Relaxed crystal structures

RuIn31Sb32 (P-43m), relaxed in r2SCAN+rVV10:
{"group": "P-43m", "cell": {"a": 13.004}, "sites": [["Ru", "1a", 0, 0, 0], ["In", "1b", 0.5, 0.5, 0.5], ["In", "3c", 0, 0.5, 0.5], ["In", "3d", 0.5, 0, 0], ["In", "12i", 0.2466, 0.2466, 0.0004], ["In", "12i", 0.2499, 0.2499, 0.4998], ["Sb", "4e", 0.1134, 0.1134, 0.1134], ["Sb", "4e", 0.625, 0.625, 0.625], ["Sb", "12i", 0.1249, 0.1249, 0.6254], ["Sb", "12i", 0.3735, 0.3735, 0.1244]]}

RhIn31Sb32 (P-43m), relaxed in r2SCAN+rVV10:
{"group": "P-43m", "cell": {"a": 13.002}, "sites": [["Rh", "1a", 0, 0, 0], ["In", "1b", 0.5, 0.5, 0.5], ["In", "3c", 0, 0.5, 0.5], ["In", "3d", 0.5, 0, 0], ["In", "12i", 0.2464, 0.2464, 0.0012], ["In", "12i", 0.2498, 0.2498, 0.4999], ["Sb", "4e", 0.1129, 0.1129, 0.1129], ["Sb", "4e", 0.6251, 0.6251, 0.6251], ["Sb", "12i", 0.1248, 0.1248, 0.6258], ["Sb", "12i", 0.3737, 0.3737, 0.1245]]}

InSb (F-43m), relaxed in r2SCANh:
{"group": "F-43m", "cell": {"a": 6.533}, "sites": [["In", "4a", 0, 0, 0], ["Sb", "4c", 0.25, 0.25, 0.25]]}

NbIn31Sb32 (P-43m), relaxed in r2SCAN+rVV10:
{"group": "P-43m", "cell": {"a": 13.033}, "sites": [["Nb", "1a", 0, 0, 0], ["In", "1b", 0.5, 0.5, 0.5], ["In", "3c", 0, 0.5, 0.5], ["In", "3d", 0.5, 0, 0], ["In", "12i", 0.2496, 0.2496, 0.0003], ["In", "12i", 0.2499, 0.2499, 0.5002], ["Sb", "4e", 0.1221, 0.1221, 0.1221], ["Sb", "4e", 0.625, 0.625, 0.625], ["Sb", "12i", 0.1249, 0.1249, 0.6251], ["Sb", "12i", 0.3748, 0.3748, 0.1251]]}

PdIn31Sb32 (P-43m), relaxed in r2SCAN+rVV10:
{"group": "P-43m", "cell": {"a": 13.006}, "sites": [["Pd", "1a", 0, 0, 0], ["In", "1b", 0.5, 0.5, 0.5], ["In", "3c", 0, 0.5, 0.5], ["In", "3d", 0.5, 0, 0], ["In", "12i", 0.2467, 0.2467, 0.0021], ["In", "12i", 0.2496, 0.2496, 0.5002], ["Sb", "4e", 0.1152, 0.1152, 0.1152], ["Sb", "4e", 0.6251, 0.6251, 0.6251], ["Sb", "12i", 0.1247, 0.1247, 0.6262], ["Sb", "12i", 0.3741, 0.3741, 0.1248]]}

IrIn31Sb32 (P-43m), relaxed in r2SCAN+rVV10:
{"group": "P-43m", "cell": {"a": 13.007}, "sites": [["Ir", "1a", 0, 0, 0], ["In", "1b", 0.5, 0.5, 0.5], ["In", "3c", 0, 0.5, 0.5], ["In", "3d", 0.5, 0, 0], ["In", "12i", 0.2466, 0.2466, 0.0007], ["In", "12i", 0.2499, 0.2499, 0.4999], ["Sb", "4e", 0.1129, 0.1129, 0.1129], ["Sb", "4e", 0.6251, 0.6251, 0.6251], ["Sb", "12i", 0.1248, 0.1248, 0.6257], ["Sb", "12i", 0.3737, 0.3737, 0.1245]]}

PtIn31Sb32 (P-43m), relaxed in r2SCAN+rVV10:
{"group": "P-43m", "cell": {"a": 13.006}, "sites": [["Pt", "1a", 0, 0, 0], ["In", "1b", 0.5, 0.5, 0.5], ["In", "3c", 0, 0.5, 0.5], ["In", "3d", 0.5, 0, 0], ["In", "12i", 0.2467, 0.2467, 0.0017], ["In", "12i", 0.2497, 0.2497, 0.5001], ["Sb", "4e", 0.1146, 0.1146, 0.1146], ["Sb", "4e", 0.6251, 0.6251, 0.6251], ["Sb", "12i", 0.1247, 0.1247, 0.6261], ["Sb", "12i", 0.3741, 0.3741, 0.1247]]}

AuIn31Sb32 (P-43m), relaxed in r2SCAN+rVV10:
{"group": "P-43m", "cell": {"a": 13.015}, "sites": [["Au", "1a", 0, 0, 0], ["In", "1b", 0.5, 0.5, 0.5], ["In", "3c", 0, 0.5, 0.5], ["In", "3d", 0.5, 0, 0], ["In", "12i", 0.2476, 0.2476, 0.0023], ["In", "12i", 0.2495, 0.2495, 0.5002], ["Sb", "4e", 0.1185, 0.1185, 0.1185], ["Sb", "4e", 0.6251, 0.6251, 0.6251], ["Sb", "12i", 0.1247, 0.1247, 0.6262], ["Sb", "12i", 0.3747, 0.3747, 0.1249]]}
